Relaxed crystal structures

CrZrF6 (I4/mmm), relaxed in r2SCAN+U:
{"group": "I4/mmm", "cell": {"a": 5.701, "c": 8.592}, "sites": [["Cr", "2a", 0, 0, 0], ["Zr", "2b", 0, 0, 0.5], ["F", "8h", 0.2484, 0.2484, 0], ["F", "4e", 0, 0, 0.2689]]}

Rb2InCrF6 (Fm-3m), relaxed in r2SCAN+U:
{"group": "Fm-3m", "cell": {"a": 8.945}, "sites": [["Rb", "8c", 0.25, 0.25, 0.25], ["In", "4b", 0.5, 0.5, 0.5], ["Cr", "4a", 0, 0, 0], ["F", "24e", 0.2147, 0, 0]]}

RbInCrF4 (Cm), relaxed in r2SCAN+U:
{"group": "Cm", "cell": {"a": 8.269, "b": 6.707, "c": 5.894, "beta": 120.61}, "sites": [["Rb", "2a", 0, 0, 0], ["In", "2a", 0.3813, 0, 0.742], ["Cr", "2a", 0.5214, 0, 0.3426], ["F", "4b", 0.1956, 0.2827, 0.5419], ["F", "4b", 0.3398, 0.1909, 0.1032]]}

Rb3CrTeF5 (C2/m), relaxed in r2SCAN+U:
{"group": "C2/m", "cell": {"a": 9.024, "b": 9.425, "c": 12.062, "beta": 101.5}, "sites": [["Rb", "4g", 0, 0.2411, 0], ["Rb", "8j", 0.0828, 0.2631, 0.3069], ["Cr", "4i", 0.2913, 0, 0.178], ["Te", "4i", 0.3513, 0, 0.4412], ["F", "4i", 0.2194, 0, 0.0231], ["F", "4i", 0.4999, 0, 0.1691], ["F", "4i", 0.0916, 0, 0.2086], ["F", "8j", 0.2941, 0.2031, 0.1794]]}

Ag2CrF6 (P42/mnm), relaxed in r2SCAN+U:
{"group": "P4_2/mnm", "cell": {"a": 4.973, "c": 10.221}, "sites": [["Cr", "2a", 0, 0, 0], ["Ag", "4e", 0, 0, 0.3383], ["F", "4f", 0.267, 0.267, 0], ["F", "8j", 0.3184, 0.3184, 0.3611]]}

RbGaCrF4 (Cm), relaxed in r2SCAN+U:
{"group": "Cm", "cell": {"a": 9.628, "b": 5.775, "c": 5.188, "beta": 114.83}, "sites": [["Rb", "2a", 0, 0, 0], ["Ga", "2a", 0.2604, 0, 0.723], ["Cr", "2a", 0.4392, 0, 0.3891], ["F", "4b", 0.0793, 0.2368, 0.5771], ["F", "4b", 0.3018, 0.2135, 0.1013]]}

RbInCrF4 (Cccm), relaxed in r2SCAN+U:
{"group": "Cccm", "cell": {"a": 8.997, "b": 6.961, "c": 9.177}, "sites": [["Rb", "4a", 0, 0, 0.25], ["Cr", "4e", 0.25, 0.25, 0], ["In", "4f", 0.25, 0.75, 0], ["F", "8l", 0.0358, 0.2207, 0], ["F", "8k", 0.25, 0.25, 0.2115]]}

RbInCrF4 (Cm), relaxed in r2SCAN:
{"group": "Cm", "cell": {"a": 8.395, "b": 6.572, "c": 5.982, "beta": 124.97}, "sites": [["Rb", "2a", 0, 0, 0], ["In", "2a", 0.4195, 0, 0.7165], ["Cr", "2a", 0.5242, 0, 0.3081], ["F", "4b", 0.2148, 0.2811, 0.5076], ["F", "4b", 0.3303, 0.199, 0.0995]]}

RbInCrF4 (Cm), relaxed in r2SCANh:
{"group": "Cm", "cell": {"a": 8.258, "b": 6.683, "c": 5.924, "beta": 121.08}, "sites": [["Rb", "2a", 0, 0, 0], ["In", "2a", 0.3838, 0, 0.7386], ["Cr", "2a", 0.5221, 0, 0.3385], ["F", "4b", 0.1973, 0.2833, 0.5387], ["F", "4b", 0.3397, 0.1913, 0.1026]]}
